Relaxed structures from a DFT study of these cases:
- the reaction In* + 3 F* → In vacancy + InF3(g) at a top In atom (originally bonded to 3 O and 3 F) on fluorinated bixbyite In2O3(111), with 3.4 F per nm²
- the reaction In* + 3 F* + 2 pyridine(g) → In vacancy + InF3(py)2(g) (py = pyridine) at a top In atom (originally bonded to 3 O and 3 F) on fluorinated bixbyite In2O3(111), with 3.4 F per nm²
- a top In atom (originally bonded to 3 O and 3 F) carrying 1 py (py = pyridine) on fluorinated bixbyite In2O3(111), with 3.4 F per nm²

They can include metastable forms and reference structures, such as a clean host or a free molecule. Learned potentials proposed many of the starting structures, and made any amorphous part.

A molecule (C10F3H10InN2), relaxed in r2SCAN+rVV10:
26
C10F3H10InN2
In 0.052 0.19 -0.338
F 0.311 1.144 -2.046
F -1.079 -1.449 -0.539
F 0.98 1.083 1.194
N -1.837 1.259 0.343
C -3.037 0.8 -0.033
C -4.207 1.457 0.31
C -4.126 2.618 1.065
C -2.878 3.085 1.455
C -1.751 2.376 1.075
H -3.024 -0.12 -0.604
H -5.16 1.058 -0.01
H -5.024 3.153 1.348
H -2.773 3.983 2.049
H -0.747 2.67 1.357
N 1.856 -1.191 -0.463
C 3.039 -0.793 0.022
C 4.172 -1.581 -0.087
C 4.072 -2.814 -0.716
C 2.841 -3.222 -1.213
C 1.751 -2.381 -1.067
H 3.038 0.171 0.515
H 5.112 -1.23 0.317
H 4.942 -3.451 -0.815
H 2.722 -4.177 -1.705
H 0.758 -2.639 -1.413
